Relaxed crystal structures

YNi6Ge6 (P6/mmm), relaxed in r2SCAN:
{"group": "P6/mmm", "cell": {"a": 5.124, "c": 7.814}, "sites": [["Y", "1a", 0, 0, 0], ["Ni", "6i", 0.5, 0, 0.2508], ["Ge", "2c", "1/3", "2/3", 0], ["Ge", "2d", "1/3", "2/3", 0.5], ["Ge", "2e", 0, 0, 0.3453]]}

Ni3IrO4 (Pm-3m), relaxed in r2SCAN:
{"group": "Pm-3m", "cell": {"a": 4.273}, "sites": [["Ir", "1a", 0, 0, 0], ["Ni", "3c", 0, 0.5, 0.5], ["O", "1b", 0.5, 0.5, 0.5], ["O", "3d", 0.5, 0, 0]]}

IrO (P42/mmc), relaxed in r2SCAN:
{"group": "P4_2/mmc", "cell": {"a": 2.761, "c": 6.019}, "sites": [["Ir", "2c", 0, 0.5, 0], ["O", "2e", 0, 0, 0.25]]}

YPt6O8 (Pm-3), relaxed in r2SCAN:
{"group": "Pm-3", "cell": {"a": 5.743}, "sites": [["Y", "1a", 0, 0, 0], ["Pt", "6f", 0.2542, 0, 0.5], ["O", "8i", 0.2386, 0.2386, 0.2386]]}

YNi3Ga9 (R32), relaxed in r2SCAN+U:
{"group": "R32", "cell": {"a": 7.196, "c": 27.346}, "sites": [["Y", "6c", 0, 0, 0.167], ["Ni", "18f", 0.3332, 0.0061, 0.0844], ["Ga", "18f", 0.3334, 0.3387, 0.0997], ["Ga", "9e", 0.2079, 0, 0.5], ["Ga", "9d", 0.3325, 0, 0], ["Ga", "6c", 0, 0, 0.0504], ["Ga", "6c", 0, 0, 0.2836], ["Ga", "6c", 0, 0, 0.384]]}

YNiSb2 (P4/nmm), relaxed in r2SCAN+U:
{"group": "P4/nmm", "origin": 2, "cell": {"a": 4.339, "c": 9.461}, "sites": [["Y", "2c", 0.25, 0.25, 0.2607], ["Ni", "2b", 0.75, 0.25, 0.5], ["Sb", "2a", 0.75, 0.25, 0], ["Sb", "2c", 0.25, 0.25, 0.6355]]}

Y3Ni4Sn13 (Pm-3n), relaxed in r2SCAN+U:
{"group": "Pm-3n", "cell": {"a": 9.565}, "sites": [["Y", "6d", 0.25, 0.5, 0], ["Ni", "8e", 0.25, 0.25, 0.25], ["Sn", "2a", 0, 0, 0], ["Sn", "24k", 0, 0.3047, 0.1572]]}

YNi2Ge2 (I4/mmm), relaxed in r2SCAN+U:
{"group": "I4/mmm", "cell": {"a": 4.051, "c": 9.682}, "sites": [["Y", "2a", 0, 0, 0], ["Ni", "4d", 0, 0.5, 0.25], ["Ge", "4e", 0, 0, 0.3699]]}

YNi6Si6 (P4/nbm), relaxed in r2SCAN:
{"group": "P4/nbm", "origin": 1, "cell": {"a": 7.841, "c": 10.951}, "sites": [["Y", "2a", 0, 0, 0], ["Y", "2b", 0, 0, 0.5], ["Ni", "16n", 0.0581, 0.2134, 0.2574], ["Ni", "8m", 0.6233, 0.1233, 0.0703], ["Si", "8m", 0.1727, 0.6727, 0.1301], ["Si", "8m", 0.6228, 0.1228, 0.4223], ["Si", "8m", 0.1733, 0.6733, 0.3542]]}

YNi6Si6 (P-4b2), relaxed in r2SCAN:
{"group": "P-4b2", "cell": {"a": 7.674, "c": 11.092}, "sites": [["Y", "2c", 0, 0.5, 0], ["Y", "2d", 0, 0.5, 0.5], ["Ni", "8i", 0.0571, 0.6893, 0.249], ["Si", "8i", 0.2881, 0.9306, 0.2509], ["Ni", "8i", 0.1353, 0.8754, 0.0734], ["Si", "8i", 0.1573, 0.1687, 0.1311], ["Si", "8i", 0.1093, 0.8628, 0.421], ["Ni", "8i", 0.1773, 0.158, 0.3763]]}

Ag2NiO2 (R-3m), relaxed in r2SCAN+U:
{"group": "R-3m", "cell": {"a": 2.967, "c": 23.437}, "sites": [["Ni", "3a", 0, 0, 0], ["Ag", "6c", 0, 0, 0.2146], ["O", "6c", 0, 0, 0.6212]]}
